Relaxed structures: Pm-3m LaPb3(110) on Fm-3m Cu(110)

1 cell of LaPb3(110) on 4 of Cu(110), with [001] along [1-10]; the film is strained by +2.6% and +2.6% in the plane and −1.8% along its normal. The learned potential PET-MAD placed the film on the substrate, for up to three pairs of terminations. DFT then relaxed up to 6 Å on each side of the interface, with the rest of the substrate held and the rest of the film rigid, and the same atoms of each slab alone.

The interface (40 Cu, 4 La and 12 Pb atoms), relaxed in r2SCAN+rVV10:
56
Lattice="5.0479 0 0 0 7.1388 0 0 0 38.4" pbc="T T F"
Cu 1.266 1.783 6.906
Cu 3.789 1.783 6.906
Cu 1.266 5.352 6.906
Cu 3.789 5.352 6.906
Cu 0.004 3.568 8.041
Cu 2.528 3.568 8.041
Cu 0.004 7.137 8.041
Cu 2.528 7.137 8.041
Cu 1.267 1.785 9.339
Cu 3.791 1.785 9.339
Cu 1.267 5.354 9.339
Cu 3.791 5.354 9.339
Cu 0.001 0 10.574
Cu 2.525 0 10.574
Cu 0.001 3.569 10.574
Cu 2.525 3.569 10.574
Cu 1.262 1.785 11.812
Cu 3.786 1.785 11.812
Cu 1.262 5.354 11.812
Cu 3.786 5.354 11.812
Cu 2.514 0.006 13.069
Cu 5.042 0.001 13.084
Cu 2.514 3.563 13.069
Cu 5.042 3.568 13.084
Cu 3.771 1.785 14.346
Cu 1.241 5.354 14.339
Cu 1.238 1.785 14.371
Cu 3.775 5.354 14.356
Cu 2.495 0.014 15.569
Cu 5.021 0.027 15.625
Cu 5.021 3.542 15.625
Cu 2.495 3.555 15.569
Cu 1.2 5.354 16.814
Cu 3.771 5.354 16.847
Cu 3.753 1.785 16.916
Cu 1.209 1.785 16.966
Cu 2.439 3.629 17.996
Cu 2.439 7.079 17.996
Cu 5.031 3.615 18.187
Cu 5.031 7.093 18.187
Pb 3.399 5.354 19.813
La 3.304 1.784 20.05
Pb 0.791 3.636 21.345
Pb 0.791 7.071 21.344
La 3.276 5.353 23.188
Pb 3.339 1.785 23.292
Pb 0.783 0.006 24.875
Pb 0.782 3.564 24.88
La 3.307 1.783 26.589
Pb 3.306 5.353 26.587
Pb 0.785 0.01 28.3
Pb 0.79 3.564 28.304
La 3.308 5.361 29.925
Pb 3.304 1.787 30.228
Pb 0.783 0.124 31.59
Pb 0.779 3.444 31.598

The strained slab of Pm-3m LaPb3(110) alone (4 La and 12 Pb atoms), relaxed in r2SCAN+rVV10:
16
Lattice="5.0479 0 0 0 7.1388 0 0 0 25.6" pbc="T T F"
Pb 3.242 5.356 6.907
La 3.232 1.787 7.311
Pb 0.709 3.719 8.517
Pb 0.709 6.988 8.517
La 3.233 5.348 10.413
Pb 3.238 1.78 10.475
Pb 0.71 3.557 12.047
Pb 0.712 7.138 12.042
La 3.235 1.777 13.755
Pb 3.235 5.346 13.754
Pb 0.714 0.003 15.466
Pb 0.718 3.558 15.47
La 3.237 5.354 17.092
Pb 3.232 1.78 17.394
Pb 0.711 0.117 18.756
Pb 0.707 3.438 18.765

The interface (40 Cu, 4 La and 12 Pb atoms), relaxed in r2SCAN+rVV10:
56
Lattice="5.0479 0 0 0 7.1388 0 0 0 38.4" pbc="T T F"
Cu 1.266 1.783 6.911
Cu 3.789 1.783 6.911
Cu 1.266 5.352 6.911
Cu 3.789 5.352 6.911
Cu 0.004 3.568 8.046
Cu 2.528 3.568 8.046
Cu 0.004 7.137 8.046
Cu 2.528 7.137 8.046
Cu 1.267 1.785 9.343
Cu 3.791 1.785 9.343
Cu 1.267 5.354 9.343
Cu 3.791 5.354 9.343
Cu 0.001 0 10.578
Cu 2.525 0 10.578
Cu 0.001 3.569 10.578
Cu 2.525 3.569 10.578
Cu 1.262 1.785 11.817
Cu 3.786 1.785 11.817
Cu 1.262 5.354 11.817
Cu 3.786 5.354 11.817
Cu 0.006 0 13.079
Cu 2.519 0 13.079
Cu 2.526 3.57 13.081
Cu 5.047 3.57 13.082
Cu 1.264 1.785 14.355
Cu 3.788 1.785 14.353
Cu 1.264 5.355 14.355
Cu 3.788 5.355 14.353
Cu 2.537 0.001 15.602
Cu 5.041 0.001 15.603
Cu 2.535 3.57 15.604
Cu 5.043 3.57 15.604
Cu 1.266 1.785 16.847
Cu 1.266 5.356 16.847
Cu 3.79 1.796 16.883
Cu 3.791 5.345 16.883
Cu 2.579 0.001 18.09
Cu 5.004 0.002 18.091
Cu 2.56 3.572 18.117
Cu 5.023 3.571 18.118
Pb 1.27 1.77 19.753
Pb 1.269 5.374 19.755
Pb 3.794 3.575 21.059
La 3.794 0.006 21.379
Pb 1.27 1.785 23.103
Pb 1.27 5.373 23.104
Pb 3.794 0.009 24.762
La 3.795 3.578 24.763
Pb 1.27 1.789 26.471
Pb 1.271 5.369 26.466
Pb 3.802 3.582 28.018
La 3.788 0.012 28.115
Pb 1.269 1.659 30.013
Pb 1.268 5.524 30.015
La 3.79 3.596 31.188
Pb 3.803 0.023 31.676

The strained slab of Pm-3m LaPb3(110) alone (4 La and 12 Pb atoms), relaxed in r2SCAN+rVV10:
16
Lattice="5.0479 0 0 0 7.1388 0 0 0 25.6" pbc="T T F"
Pb 1.282 1.965 6.848
Pb 1.278 5.234 6.838
Pb 3.803 3.604 8.237
La 3.807 0.039 8.515
Pb 1.289 5.394 10.146
Pb 1.285 1.816 10.15
Pb 3.808 0.032 11.848
La 3.809 3.601 11.849
Pb 1.284 1.812 13.557
Pb 1.285 5.393 13.553
Pb 3.816 3.605 15.104
La 3.802 0.035 15.201
Pb 1.283 1.682 17.1
Pb 1.282 5.548 17.101
La 3.804 3.619 18.274
Pb 3.817 0.046 18.762

The interface (40 Cu, 4 La and 12 Pb atoms), relaxed in r2SCAN+rVV10:
56
Lattice="5.0479 0 0 0 7.1388 0 0 0 40.32" pbc="T T F"
Cu 1.266 1.783 7.411
Cu 3.789 1.783 7.411
Cu 1.266 5.352 7.411
Cu 3.789 5.352 7.411
Cu 0.004 3.568 8.547
Cu 2.528 3.568 8.547
Cu 0.004 7.137 8.547
Cu 2.528 7.137 8.547
Cu 1.267 1.785 9.844
Cu 3.791 1.785 9.844
Cu 1.267 5.354 9.844
Cu 3.791 5.354 9.844
Cu 0.001 0 11.079
Cu 2.525 0 11.079
Cu 0.001 3.569 11.079
Cu 2.525 3.569 11.079
Cu 1.262 1.785 12.317
Cu 3.786 1.785 12.317
Cu 1.262 5.354 12.317
Cu 3.786 5.354 12.317
Cu 2.52 0.006 13.578
Cu 5.046 0.007 13.578
Cu 2.522 3.572 13.59
Cu 5.044 3.572 13.59
Cu 3.779 1.8 14.847
Cu 3.78 5.352 14.845
Cu 1.256 1.795 14.868
Cu 1.256 5.364 14.851
Cu 2.515 0.022 16.086
Cu 5.04 0.022 16.086
Cu 0.005 3.568 16.13
Cu 2.501 3.569 16.13
Cu 3.776 1.833 17.338
Cu 3.774 5.342 17.319
Cu 1.249 5.349 17.356
Cu 1.252 1.808 17.452
Cu 2.504 7.036 18.545
Cu 5.04 7.041 18.543
Cu 2.497 3.736 18.699
Cu 5.046 3.732 18.697
Pb 3.764 1.709 20.066
Pb 1.238 3.27 21.229
La 1.236 6.687 21.292
Pb 3.759 4.894 22.97
Pb 3.757 1.268 23.144
La 1.233 3.135 24.719
Pb 1.234 6.679 24.702
Pb 3.756 1.344 26.439
Pb 3.757 4.925 26.434
Pb 1.236 3.109 28.08
La 1.227 6.695 28.115
Pb 3.757 1.361 29.84
Pb 3.754 5.112 29.876
La 1.23 3.101 31.363
Pb 1.235 6.593 31.914
Pb 3.753 4.783 32.979

The strained slab of Pm-3m LaPb3(110) alone (4 La and 12 Pb atoms), relaxed in r2SCAN+rVV10:
16
Lattice="5.0479 0 0 0 7.1388 0 0 0 26.88" pbc="T T F"
Pb 3.738 1.521 6.931
Pb 1.212 3.2 8.043
La 1.223 6.724 8.43
Pb 3.752 1.481 10.033
Pb 3.748 5.002 10.052
La 1.226 3.162 11.772
Pb 1.224 6.709 11.757
Pb 3.747 1.414 13.448
Pb 3.748 4.995 13.443
Pb 1.226 3.179 15.089
La 1.218 6.765 15.123
Pb 3.748 1.431 16.849
Pb 3.745 5.182 16.885
La 1.22 3.171 18.372
Pb 1.226 6.663 18.923
Pb 3.743 4.853 19.988
